Relaxed structures: I4/mmm TaNi2(110) on P63/mmc Ru(10-10)

2 cells of TaNi2(110) on 3 of Ru(10-10), with [1-10] along [0001]; the film is strained by +3.7% and −3.8% in the plane and −0.3% along its normal. The learned potential PET-MAD placed the film on the substrate, for up to three pairs of terminations. DFT then relaxed up to 6 Å on each side of the interface, with the rest of the substrate held and the rest of the film rigid, and the same atoms of each slab alone.

The interface (24 Ni, 30 Ru and 12 Ta atoms), relaxed in r2SCAN+rVV10:
66
Lattice="0 4.2669 0 -8.0975 0 0 0 0 36" pbc="T T F"
Ru -8.097 3.196 6.55
Ru -5.397 3.196 6.55
Ru -2.698 3.196 6.55
Ru -6.746 1.063 7.212
Ru -4.047 1.063 7.212
Ru -1.348 1.063 7.212
Ru -6.749 3.199 8.735
Ru -4.05 3.199 8.735
Ru -1.35 3.199 8.735
Ru -5.399 1.065 9.505
Ru -2.699 1.065 9.505
Ru 0 1.065 9.505
Ru -5.399 3.2 11.089
Ru -2.7 3.2 11.089
Ru -0.001 3.2 11.089
Ru -4.038 1.066 11.845
Ru -1.361 1.066 11.845
Ru -6.748 1.066 11.875
Ru -6.748 3.2 13.423
Ru -4.043 3.2 13.412
Ru -1.356 3.2 13.413
Ru -8.086 1.066 14.161
Ru -5.41 1.066 14.161
Ru -2.699 1.066 14.2
Ru -5.38 3.2 15.717
Ru -0.018 3.2 15.717
Ru -2.699 3.2 15.781
Ru -6.748 1.066 16.496
Ru -4.105 1.066 16.481
Ru -1.294 1.066 16.481
Ni -4.078 3.2 18.067
Ni -1.319 3.2 18.067
Ta -6.747 3.2 18.174
Ta -2.699 1.066 18.598
Ni -5.323 1.066 18.725
Ni -0.074 1.066 18.725
Ni -5.374 3.2 20.396
Ni -0.022 3.2 20.396
Ta -2.698 3.2 20.614
Ta -6.747 1.066 20.716
Ni -4.066 1.066 20.85
Ni -1.331 1.066 20.85
Ta -6.747 3.2 22.824
Ni -4.072 3.2 22.785
Ni -1.325 3.199 22.786
Ta -2.698 1.066 22.929
Ni -8.085 1.066 22.975
Ni -5.408 1.066 22.976
Ta -6.748 1.066 25.096
Ni -4.046 1.061 25.096
Ni -1.349 1.075 25.095
Ni -8.095 3.195 25.096
Ni -5.397 3.208 25.095
Ta -2.699 3.2 25.096
Ni -8.077 1.066 27.31
Ni -5.42 1.066 27.309
Ta -2.7 1.065 27.293
Ta -6.748 3.198 27.293
Ni -4.028 3.2 27.31
Ni -1.371 3.199 27.309
Ni -4.033 1.068 29.377
Ni -1.367 1.068 29.378
Ni -8.082 3.202 29.377
Ni -5.416 3.202 29.378
Ta -6.749 1.067 29.494
Ta -2.7 3.201 29.494

The strained slab of I4/mmm TaNi2(110) alone (24 Ni and 12 Ta atoms), relaxed in r2SCAN+rVV10:
36
Lattice="0 4.2669 0 -8.0975 0 0 0 0 24" pbc="T T F"
Ta -2.697 1.063 6.44
Ta -6.745 3.196 6.44
Ni -8.077 1.063 6.602
Ni -5.413 1.063 6.602
Ni -4.029 3.196 6.602
Ni -1.364 3.196 6.602
Ta -6.745 1.063 8.672
Ni -4.006 1.063 8.653
Ni -1.387 1.063 8.652
Ni -8.055 3.196 8.653
Ni -5.436 3.196 8.652
Ta -2.697 3.196 8.672
Ni -5.392 1.063 10.894
Ta -2.697 1.063 10.896
Ni -0.001 1.063 10.892
Ta -6.745 3.197 10.896
Ni -4.05 3.197 10.892
Ni -1.343 3.197 10.894
Ta -6.747 1.064 13.099
Ni -4.045 1.059 13.099
Ni -1.347 1.072 13.098
Ni -8.094 3.192 13.099
Ni -5.396 3.206 13.098
Ta -2.698 3.197 13.099
Ni -8.076 1.064 15.313
Ni -5.419 1.063 15.312
Ta -2.698 1.062 15.296
Ta -6.747 3.196 15.296
Ni -4.027 3.197 15.313
Ni -1.37 3.197 15.312
Ni -4.032 1.066 17.38
Ni -1.366 1.066 17.381
Ni -8.081 3.199 17.38
Ni -5.415 3.199 17.381
Ta -6.747 1.065 17.498
Ta -2.699 3.198 17.498
